Relaxed point defects in BaBSi5O2N7 (P1)

Each is one defect in a periodic cell, named by the atoms that it adds and removes. Nearby atoms may have rearranged, and its site needn't be the most stable one. Unless it was free, the lattice is the bulk crystal's, which may come from another functional.

One interstitial Ar atom (ArB6Ba6N42O12Si30), loosely relaxed in r2SCAN:
97
Lattice="9.5595 0.0619 -0.0019 4.7402 -7.1331 -6.0467 2.4614 11.2875 -6.2695" pbc="T T T"
O 13.808 2.802 -10.787
O 8.689 2.534 -10.55
Si 11.384 0.499 -10.266
N 8.275 5.179 -9.748
N 13.075 5.217 -9.74
Si 9.013 3.658 -9.435
Si 13.872 3.727 -9.436
Si 11.446 5.628 -9.155
O 8.629 7.671 -9.19
O 13.382 7.726 -9.194
Si 9.021 -0.533 -9.082
Si 13.803 -0.471 -9.068
O 6.299 1.515 -9.103
N 10.667 4.056 -9.092
Si 6.695 5.633 -9.11
O 11.049 1.494 -9.047
N 5.9 4.082 -8.972
Si 9.057 8.904 -8.252
Si 11.407 2.797 -8.177
Si 4.273 8.886 -8.232
Si 8.973 -3.371 -8.084
Si 13.767 -3.298 -8.104
Si 6.639 2.766 -8.141
N 13.097 3.007 -8.075
N 10.662 -3.128 -8.008
N 8.305 3.052 -7.977
N 5.864 -3.016 -7.947
N 8.967 0.23 -7.581
N 6.636 6.33 -7.575
N 11.386 6.322 -7.622
N 13.753 0.234 -7.543
Si 11.48 7.921 -7.074
Si 6.568 -4.289 -6.952
Si 4.263 1.756 -6.982
Si 9.046 1.807 -6.979
Si 6.686 7.931 -7.039
Si 11.424 -4.282 -6.935
N 5.868 2.38 -6.669
N 10.651 2.479 -6.682
N 3.529 8.497 -6.737
N 8.316 8.576 -6.736
N 8.219 -3.767 -6.605
N 13.029 -3.685 -6.6
Ba 6.821 -0.861 -6.215
Ba 11.595 -0.857 -6.221
Ba 4.468 5.185 -6.237
Ba 9.243 5.228 -6.21
Ar 4.884 11.118 -6.237
Ba 9.831 -7.074 -6.038
N 10.573 8.127 -5.622
N 5.781 8.173 -5.579
N 5.719 -4.164 -5.454
N 10.508 -4.173 -5.475
N 3.358 1.975 -5.531
N 8.122 1.975 -5.534
B 9.09 8.492 -5.383
B 6.624 2.36 -5.317
B 11.398 2.393 -5.331
B 4.231 8.429 -5.333
B 4.221 -3.758 -5.221
B 8.98 -3.783 -5.245
O 4.126 -2.33 -4.658
O 8.911 -2.335 -4.681
O 6.515 3.779 -4.72
O 11.279 3.791 -4.662
N 10.666 1.272 -4.469
N 3.535 7.287 -4.47
N 5.902 1.293 -4.355
N 8.34 7.478 -4.413
N 8.279 -4.807 -4.251
N 3.493 -4.816 -4.231
Si 9.002 1.503 -4.17
Si 1.87 7.585 -4.234
Si 6.581 -4.672 -4.079
Si 11.358 -4.613 -4.06
Si 4.21 1.466 -4.149
N 5.874 6.189 -3.653
N 8.255 0.061 -3.557
N 10.642 6.236 -3.646
N 3.435 0.048 -3.529
Si 1.874 4.691 -3.352
Si 6.658 4.7 -3.381
Si 4.23 -1.451 -3.279
Si 9.036 -1.451 -3.311
O 8.671 2.616 -3.051
Si 6.661 0.496 -2.996
Si 11.364 0.557 -3.027
O 3.877 2.52 -2.987
N 3.49 5.059 -2.882
N 8.254 5.122 -2.905
N 5.851 -1.042 -2.792
N 10.634 -1.024 -2.81
N 3.508 -2.23 -1.917
N 8.286 -2.183 -1.916
N 1.488 1.435 -1.708
N 6.709 1.285 -1.513
Ba 9.085 0.285 -0.201

One interstitial Ar atom (ArB6Ba6N42O12Si30, charge +2), loosely relaxed in r2SCAN:
97
Lattice="9.5595 0.0619 -0.0019 4.7402 -7.1331 -6.0467 2.4614 11.2875 -6.2695" pbc="T T T"
Ba 12.184 4.189 -12.276
O 13.815 2.835 -10.791
O 8.716 2.596 -10.591
Si 6.61 0.471 -10.249
Si 11.381 0.51 -10.243
N 8.27 5.192 -9.715
N 13.067 5.228 -9.716
Si 9.018 3.674 -9.416
Si 13.862 3.737 -9.416
O 8.615 7.688 -9.175
O 13.377 7.74 -9.177
Si 9.025 -0.524 -9.056
O 6.277 1.533 -9.082
N 10.664 4.069 -9.06
Si 6.685 5.647 -9.086
Si 11.444 5.638 -9.131
Si 13.798 -0.454 -9.044
O 11.022 1.508 -9.033
N 5.897 4.091 -8.962
Si 11.404 2.801 -8.16
Si 4.276 8.886 -8.212
Si 9.05 8.915 -8.232
Si 8.973 -3.369 -8.072
Si 13.735 -3.294 -8.083
Si 6.633 2.779 -8.122
N 13.093 3.002 -8.063
N 5.859 -3.07 -7.976
N 10.662 -3.149 -8.004
N 8.306 3.034 -7.979
N 11.395 6.324 -7.591
N 8.98 0.222 -7.544
N 13.77 0.236 -7.509
N 6.635 6.339 -7.55
Si 11.476 7.922 -7.055
Si 4.26 1.766 -6.96
Si 9.044 1.807 -6.962
Si 6.686 7.941 -7.021
Si 11.415 -4.296 -6.908
Si 6.578 -4.234 -6.903
N 10.65 2.468 -6.657
N 3.524 8.503 -6.717
N 8.314 8.579 -6.714
N 8.218 -3.757 -6.58
N 13.017 -3.68 -6.578
N 5.863 2.392 -6.646
Ba 11.598 -0.898 -6.226
Ba 6.81 -0.83 -6.17
Ba 4.45 5.192 -6.22
Ba 9.203 5.242 -6.202
Ba 13.646 -7.026 -6.038
N 10.574 8.144 -5.596
N 5.782 8.189 -5.562
N 10.497 -4.158 -5.452
N 3.355 1.991 -5.508
N 8.115 1.974 -5.521
N 5.713 -4.178 -5.434
B 9.081 8.506 -5.36
B 6.62 2.379 -5.291
B 11.405 2.428 -5.314
B 4.239 8.451 -5.32
B 4.204 -3.767 -5.201
B 8.978 -3.769 -5.212
O 8.906 -2.322 -4.655
O 6.535 3.801 -4.719
O 11.279 3.82 -4.673
O 4.132 -2.338 -4.642
N 10.661 1.339 -4.406
N 3.541 7.339 -4.425
N 8.339 7.503 -4.383
N 5.903 1.323 -4.312
N 3.484 -4.813 -4.211
N 8.273 -4.798 -4.226
Si 4.211 1.482 -4.126
Si 8.97 1.518 -4.139
Si 6.58 -4.664 -4.044
Si 11.349 -4.606 -4.041
N 5.872 6.197 -3.633
N 10.645 6.249 -3.612
N 3.438 0.046 -3.525
N 8.246 0.072 -3.531
Si 1.884 4.703 -3.356
Si 6.656 4.703 -3.367
Si 4.237 -1.459 -3.267
Si 9.019 -1.444 -3.283
Si 11.377 0.516 -3.059
Si 6.651 0.504 -2.954
O 3.836 2.515 -2.954
O 8.622 2.632 -3.034
N 3.492 5.066 -2.869
N 8.246 5.141 -2.872
N 5.845 -1.035 -2.773
N 10.627 -1.014 -2.778
N 3.505 -2.21 -1.89
N 8.279 -2.178 -1.888
N 1.456 1.502 -1.769
N 6.697 1.252 -1.444
Ar 2.257 -0.032 -0.056

One interstitial Ar atom (ArB6Ba6N42O12Si30, charge -2), relaxed in r2SCAN:
97
Lattice="9.5595 0.0619 -0.0019 4.7402 -7.1331 -6.0467 2.4614 11.2875 -6.2695" pbc="T T T"
O 13.815 2.768 -10.77
O 8.689 2.536 -10.588
N 8.292 5.178 -9.728
N 13.035 5.19 -9.72
Si 9.018 3.652 -9.46
Si 13.86 3.737 -9.451
O 13.436 7.582 -9.275
Si 11.455 5.649 -9.164
O 8.647 7.664 -9.164
Si 9.011 -0.558 -9.091
Si 13.789 -0.486 -9.066
O 6.29 1.521 -9.117
O 11.04 1.493 -9.068
N 10.658 4.058 -9.088
Si 6.727 5.685 -9.08
N 5.898 4.112 -8.996
Si 4.269 8.757 -8.34
Si 6.627 2.786 -8.169
Si 11.4 2.797 -8.193
Si 9.054 8.917 -8.246
Si 9.003 -3.39 -8.073
Si 13.739 -3.307 -8.083
N 13.092 2.997 -8.082
N 10.677 -3.132 -7.97
N 5.843 -3.027 -7.961
N 8.299 3.032 -8.005
N 8.949 0.212 -7.593
N 11.334 6.327 -7.621
N 13.743 0.228 -7.546
N 6.694 6.294 -7.499
Si 11.475 7.924 -7.081
Si 6.551 -4.308 -6.974
Si 4.252 1.751 -6.989
Si 9.033 1.79 -6.996
Si 6.694 7.926 -7.042
Si 11.432 -4.4 -6.771
N 3.549 8.432 -6.788
N 5.852 2.411 -6.696
N 10.638 2.467 -6.699
N 8.311 8.588 -6.731
N 8.174 -3.752 -6.626
N 13.047 -3.696 -6.567
Ba 4.456 5.216 -6.291
Ar 4.91 11.073 -6.316
Ba 11.579 -0.987 -6.181
Ba 6.795 -0.932 -6.208
Ba 9.23 5.229 -6.238
Ba 13.658 -6.711 -6.109
Ba 9.927 -6.995 -6.027
N 8.111 1.976 -5.552
N 10.573 8.118 -5.621
N 5.775 8.155 -5.588
N 5.757 -4.14 -5.452
N 10.378 -3.97 -5.465
N 3.341 1.973 -5.54
B 4.232 8.417 -5.37
B 9.086 8.494 -5.378
B 6.604 2.347 -5.346
B 11.384 2.371 -5.348
B 4.273 -3.741 -5.18
B 8.908 -3.716 -5.239
O 4.189 -2.259 -4.712
O 8.707 -2.292 -4.654
O 6.493 3.754 -4.707
O 11.259 3.783 -4.675
N 10.653 1.254 -4.488
N 3.529 7.283 -4.476
N 5.87 1.239 -4.448
N 8.332 7.458 -4.418
Si 11.433 -4.788 -4.321
N 8.264 -4.798 -4.25
Si 4.194 1.451 -4.164
Si 8.993 1.51 -4.178
Si 1.866 7.577 -4.236
Si 6.634 7.612 -4.227
N 3.63 -4.659 -4.094
Si 6.583 -4.673 -4.07
N 5.864 6.17 -3.666
N 8.245 0.081 -3.566
N 10.639 6.229 -3.64
N 3.419 0.042 -3.527
Si 1.866 4.673 -3.355
Si 6.635 4.667 -3.351
Si 4.23 -1.455 -3.285
Si 9 -1.435 -3.298
Si 6.63 0.492 -3.055
O 8.683 2.639 -3.079
Si 11.335 0.52 -3.034
O 3.904 2.511 -2.999
N 10.644 -1.099 -2.899
N 3.488 5.032 -2.897
N 8.235 5.117 -2.894
N 5.849 -1.054 -2.815
N 3.506 -2.288 -1.961
N 8.279 -2.16 -1.891
N 6.627 1.333 -1.654
N 1.455 1.422 -1.735

One interstitial Ar atom (ArB6Ba6N42O12Si30, charge -4), loosely relaxed in r2SCAN:
97
Lattice="9.5595 0.0619 -0.0019 4.7402 -7.1331 -6.0467 2.4614 11.2875 -6.2695" pbc="T T T"
O 13.799 2.762 -10.75
O 8.695 2.547 -10.593
N 8.314 5.183 -9.699
N 13.045 5.19 -9.664
Si 9.035 3.644 -9.446
Si 13.852 3.71 -9.399
O 13.444 7.592 -9.282
O 8.667 7.693 -9.171
Si 8.996 -0.584 -9.081
Si 13.758 -0.483 -9.12
O 6.295 1.54 -9.111
O 11.055 1.506 -9.078
N 10.676 4.045 -9.074
Si 11.457 5.639 -9.142
Si 6.738 5.681 -9.059
N 5.904 4.113 -8.979
Si 4.279 8.766 -8.348
Si 9.062 8.958 -8.259
Si 11.461 2.783 -8.168
Si 13.753 -3.301 -8.069
Si 6.613 2.784 -8.129
N 10.692 -3.187 -8.014
N 8.295 3.026 -8.01
N 13.134 2.971 -8.038
N 5.85 -2.997 -7.918
N 13.611 0.237 -7.655
N 8.906 0.209 -7.599
N 11.309 6.335 -7.609
N 6.704 6.296 -7.484
Si 11.473 7.93 -7.08
Si 6.572 -4.297 -6.965
Si 9.04 1.787 -7.004
Si 6.7 7.931 -7.042
Si 11.45 -4.374 -6.785
N 3.55 8.436 -6.794
N 8.214 -3.801 -6.657
Si 4.285 1.576 -6.728
N 10.621 2.478 -6.71
N 8.313 8.623 -6.747
N 5.904 2.379 -6.644
N 13.053 -3.674 -6.546
Ar 4.911 11.053 -6.349
Ba 4.431 5.066 -6.245
Ba 9.186 5.17 -6.225
Ba 13.67 -6.725 -6.052
Ba 11.634 -0.938 -6.143
Ba 6.508 -0.715 -6.146
Ba 9.922 -6.96 -5.966
N 10.579 8.148 -5.616
N 5.772 8.159 -5.59
N 10.405 -3.995 -5.465
N 8.186 2.031 -5.536
N 3.241 2.265 -5.501
N 5.774 -4.153 -5.44
B 4.235 8.406 -5.377
B 9.078 8.501 -5.395
B 8.932 -3.713 -5.261
B 6.692 2.392 -5.293
B 11.331 2.469 -5.326
B 4.296 -3.737 -5.158
O 6.586 3.875 -4.786
O 4.235 -2.265 -4.699
O 8.729 -2.304 -4.663
O 11.043 3.839 -4.625
N 10.666 1.278 -4.474
N 3.528 7.282 -4.476
N 8.312 7.427 -4.495
Si 4.282 1.344 -4.408
Si 11.456 -4.817 -4.303
N 8.28 -4.808 -4.246
N 6.063 1.471 -4.248
Si 9.017 1.515 -4.157
Si 1.868 7.601 -4.226
Si 6.626 7.614 -4.228
Si 6.601 -4.67 -4.057
N 3.657 -4.647 -4.065
N 3.407 0.029 -3.552
N 5.865 6.181 -3.632
N 10.642 6.268 -3.614
N 8.284 0.082 -3.544
Si 6.654 4.678 -3.361
Si 4.241 -1.425 -3.286
Si 9.026 -1.434 -3.312
Si 1.839 4.699 -3.327
Si 6.7 0.56 -2.99
Si 11.373 0.557 -3.033
O 3.952 2.38 -3.046
O 8.691 2.619 -3.028
N 3.505 4.969 -2.972
N 10.664 -1.087 -2.896
N 8.257 5.097 -2.921
N 5.865 -1.003 -2.822
Si 4.266 3.63 -2.112
N 3.521 -2.288 -1.967
N 8.291 -2.152 -1.897
N 1.446 1.437 -1.72
N 6.736 1.27 -1.513

One interstitial Ar atom (ArB6Ba6N42O12Si30, charge -3, atomic moments summing to 0.4 μB), loosely relaxed in r2SCAN:
97
Lattice="9.5595 0.0619 -0.0019 4.7402 -7.1331 -6.0467 2.4614 11.2875 -6.2695" pbc="T T T"
O 13.8 2.72 -10.735
O 8.684 2.551 -10.585
N 13.034 5.174 -9.755
N 8.314 5.225 -9.679
Si 9.016 3.677 -9.462
Si 13.854 3.725 -9.459
O 13.462 7.561 -9.268
Si 11.467 5.65 -9.17
Si 9.006 -0.557 -9.087
Si 13.788 -0.494 -9.05
O 6.294 1.508 -9.114
O 11.048 1.493 -9.064
N 10.66 4.06 -9.094
Si 6.715 5.677 -9.093
O 8.66 7.754 -9.09
N 5.901 4.095 -9.026
Si 4.279 8.751 -8.343
Si 6.627 2.786 -8.179
Si 11.397 2.803 -8.193
Si 8.999 -3.389 -8.067
Si 13.739 -3.316 -8.079
N 13.088 3.006 -8.074
Si 9.098 9.071 -8.13
N 10.664 -3.093 -7.951
N 5.843 -3.031 -7.952
N 8.297 3.038 -8.007
N 8.945 0.218 -7.594
N 11.393 6.27 -7.593
N 13.749 0.232 -7.536
N 6.634 6.274 -7.511
Si 11.501 7.89 -7.101
Si 4.251 1.758 -6.986
Si 9.029 1.795 -6.997
Si 6.69 7.903 -7.046
Si 6.544 -4.313 -6.948
Si 11.427 -4.402 -6.763
N 3.562 8.427 -6.785
N 5.85 2.43 -6.702
N 10.633 2.473 -6.7
N 8.286 8.505 -6.691
N 8.173 -3.769 -6.625
N 13.053 -3.717 -6.574
Ba 4.438 5.217 -6.289
Ba 9.211 5.283 -6.279
Ar 4.936 11.129 -6.274
Ba 11.567 -1.005 -6.162
Ba 6.779 -0.95 -6.182
N 8.106 1.964 -5.552
N 10.575 8.105 -5.637
N 5.769 8.151 -5.584
N 10.38 -3.955 -5.459
N 3.338 1.977 -5.54
N 5.772 -4.094 -5.418
B 4.236 8.419 -5.37
B 9.07 8.471 -5.367
B 6.6 2.346 -5.349
B 11.38 2.373 -5.347
B 4.268 -3.757 -5.184
B 8.912 -3.705 -5.237
O 4.125 -2.274 -4.721
O 8.731 -2.25 -4.715
O 6.497 3.753 -4.693
O 11.255 3.782 -4.67
N 5.869 1.238 -4.475
N 10.652 1.253 -4.491
N 3.526 7.287 -4.471
N 8.328 7.434 -4.398
Si 11.435 -4.8 -4.341
N 8.265 -4.741 -4.206
Si 4.198 1.45 -4.167
Si 8.992 1.5 -4.176
Si 1.861 7.572 -4.244
Si 6.632 7.61 -4.227
N 3.63 -4.683 -4.114
Si 6.583 -4.583 -3.993
N 5.856 6.172 -3.666
N 10.634 6.225 -3.638
N 3.417 0.047 -3.528
N 8.255 0.077 -3.536
Si 4.227 -1.464 -3.301
Si 9.024 -1.456 -3.317
Si 1.86 4.67 -3.348
Si 6.629 4.672 -3.339
Si 6.621 0.495 -3.063
O 8.699 2.652 -3.101
Si 11.339 0.523 -3.032
O 3.913 2.526 -3.016
N 10.668 -1.105 -2.92
N 5.833 -1.039 -2.893
N 3.479 5.035 -2.89
N 8.228 5.116 -2.872
N 3.514 -2.283 -1.955
N 8.365 -2.269 -1.97
N 1.45 1.424 -1.732
N 6.574 1.412 -1.724
Ba 8.853 0.307 -0.157
Ba 5.246 0.064 -0.051

One interstitial Ar atom (ArB6Ba6N42O12Si30, charge -1, atomic moments summing to 0.4 μB), loosely relaxed in r2SCAN:
97
Lattice="9.5595 0.0619 -0.0019 4.7402 -7.1331 -6.0467 2.4614 11.2875 -6.2695" pbc="T T T"
O 13.8 2.761 -10.765
O 8.681 2.54 -10.585
N 8.284 5.181 -9.742
N 13.048 5.205 -9.694
Si 9.013 3.653 -9.459
Si 13.866 3.729 -9.449
Si 11.437 5.633 -9.15
O 8.631 7.665 -9.181
O 13.386 7.656 -9.243
Si 9.01 -0.546 -9.092
Si 13.791 -0.481 -9.068
O 6.292 1.513 -9.11
O 11.043 1.489 -9.062
N 10.658 4.051 -9.095
Si 6.714 5.659 -9.092
N 5.902 4.096 -8.996
Si 4.264 8.82 -8.291
Si 9.05 8.91 -8.252
Si 6.631 2.776 -8.162
Si 11.402 2.794 -8.19
Si 8.975 -3.381 -8.085
Si 13.754 -3.312 -8.096
N 13.092 3.001 -8.08
N 10.657 -3.115 -7.99
N 5.852 -3.02 -7.951
N 8.301 3.038 -8.001
N 8.958 0.218 -7.591
N 11.339 6.321 -7.616
N 13.751 0.232 -7.548
N 6.668 6.304 -7.532
Si 11.467 7.92 -7.081
Si 6.555 -4.305 -6.963
Si 4.256 1.756 -6.99
Si 9.036 1.796 -6.995
Si 6.686 7.925 -7.045
Si 11.416 -4.311 -6.91
N 3.534 8.453 -6.771
N 5.855 2.405 -6.688
N 10.641 2.47 -6.695
N 8.309 8.579 -6.737
N 8.2 -3.775 -6.617
N 13.031 -3.712 -6.588
Ba 4.452 5.199 -6.274
Ar 4.917 11.076 -6.313
Ba 6.811 -0.902 -6.213
Ba 11.593 -0.897 -6.207
Ba 9.225 5.224 -6.227
Ba 13.72 -6.799 -6.13
Ba 9.902 -7.017 -6.02
N 8.111 1.971 -5.552
N 10.567 8.123 -5.623
N 5.77 8.158 -5.59
N 5.733 -4.151 -5.453
N 10.463 -4.117 -5.483
N 3.344 1.97 -5.541
B 4.226 8.42 -5.362
B 9.079 8.487 -5.38
B 6.609 2.349 -5.339
B 11.386 2.378 -5.344
B 8.956 -3.768 -5.248
B 4.241 -3.747 -5.202
O 4.155 -2.286 -4.702
O 8.833 -2.326 -4.682
O 6.5 3.76 -4.709
O 11.264 3.783 -4.669
N 10.656 1.258 -4.485
N 3.526 7.284 -4.477
N 5.879 1.256 -4.418
N 8.328 7.453 -4.422
N 8.273 -4.806 -4.251
Si 4.197 1.453 -4.164
Si 8.993 1.5 -4.183
Si 1.862 7.579 -4.239
Si 6.632 7.619 -4.23
N 3.56 -4.721 -4.15
Si 6.583 -4.672 -4.078
Si 11.388 -4.705 -4.15
N 5.862 6.177 -3.666
N 8.244 0.061 -3.58
N 10.634 6.23 -3.647
N 3.421 0.044 -3.528
Si 1.862 4.681 -3.356
Si 6.645 4.687 -3.372
Si 4.225 -1.455 -3.288
Si 9.018 -1.449 -3.313
O 8.678 2.634 -3.085
Si 6.641 0.49 -3.039
Si 11.341 0.536 -3.031
O 3.896 2.515 -3.002
N 10.639 -1.066 -2.864
N 3.481 5.045 -2.892
N 8.238 5.117 -2.888
N 5.844 -1.05 -2.809
N 3.501 -2.28 -1.957
N 8.278 -2.177 -1.914
N 1.451 1.43 -1.726
N 6.671 1.324 -1.612

One interstitial Ar atom (ArB6Ba6N42O12Si30, charge +1, atomic moments summing to 0.7 μB), loosely relaxed in r2SCAN:
97
Lattice="9.5595 0.0619 -0.0019 4.7402 -7.1331 -6.0467 2.4614 11.2875 -6.2695" pbc="T T T"
Ba 12.18 4.197 -12.268
Ba 16.1 4.147 -12.206
O 13.805 2.837 -10.783
O 8.713 2.611 -10.602
Si 6.612 0.468 -10.255
Si 11.38 0.512 -10.244
N 8.269 5.191 -9.717
N 13.066 5.227 -9.716
Si 9.02 3.674 -9.42
Si 13.859 3.741 -9.407
O 8.611 7.684 -9.17
O 13.373 7.735 -9.175
Si 9.024 -0.518 -9.056
O 6.276 1.528 -9.084
N 10.668 4.065 -9.071
Si 6.688 5.65 -9.08
Si 11.443 5.638 -9.126
Si 13.804 -0.456 -9.045
O 11.023 1.506 -9.03
N 5.902 4.087 -8.973
Si 11.401 2.802 -8.157
Si 4.272 8.884 -8.211
Si 9.05 8.913 -8.232
Si 8.975 -3.368 -8.073
Si 13.738 -3.292 -8.084
Si 6.635 2.774 -8.122
N 13.092 3.005 -8.059
N 10.666 -3.155 -8.006
N 5.857 -3.062 -7.973
N 8.307 3.036 -7.98
N 11.376 6.321 -7.59
N 8.966 0.224 -7.546
N 13.753 0.239 -7.516
N 6.621 6.34 -7.547
Si 11.478 7.916 -7.055
Si 4.261 1.763 -6.959
Si 9.047 1.807 -6.962
Si 6.683 7.94 -7.016
Si 11.424 -4.303 -6.906
Si 6.575 -4.209 -6.893
N 10.65 2.476 -6.66
N 3.522 8.509 -6.719
N 8.315 8.583 -6.714
N 8.221 -3.758 -6.581
N 13.016 -3.663 -6.577
N 5.866 2.39 -6.647
Ba 11.587 -0.87 -6.243
Ba 6.807 -0.807 -6.184
Ba 4.452 5.196 -6.208
Ba 9.216 5.226 -6.191
N 5.784 8.2 -5.558
N 10.582 8.17 -5.597
N 10.499 -4.164 -5.453
N 3.359 1.995 -5.506
N 8.119 1.988 -5.521
N 5.715 -4.17 -5.43
B 9.084 8.505 -5.362
B 6.622 2.382 -5.295
B 11.404 2.426 -5.318
B 4.239 8.455 -5.322
B 4.205 -3.764 -5.204
B 8.982 -3.77 -5.212
O 8.907 -2.328 -4.655
O 6.524 3.802 -4.718
O 11.283 3.82 -4.672
O 4.126 -2.337 -4.636
N 10.658 1.327 -4.418
N 3.542 7.336 -4.43
N 8.34 7.503 -4.385
N 5.905 1.325 -4.307
N 3.485 -4.816 -4.211
N 8.272 -4.8 -4.226
Si 4.212 1.485 -4.126
Si 8.975 1.516 -4.146
Si 6.577 -4.664 -4.044
Si 11.349 -4.607 -4.041
N 5.874 6.198 -3.632
N 10.646 6.247 -3.624
N 3.44 0.048 -3.519
N 8.244 0.067 -3.548
Si 1.882 4.704 -3.356
Si 6.657 4.707 -3.368
Si 4.237 -1.458 -3.263
Si 9.02 -1.44 -3.287
Si 11.372 0.509 -3.083
O 8.633 2.617 -3.021
Si 6.659 0.503 -2.949
O 3.834 2.51 -2.947
N 3.495 5.064 -2.873
N 8.252 5.135 -2.888
N 5.846 -1.035 -2.771
N 10.628 -1.016 -2.783
N 3.503 -2.21 -1.889
N 8.28 -2.18 -1.894
N 1.466 1.505 -1.77
N 6.703 1.242 -1.436
Ar 2.257 -0.011 -0.092
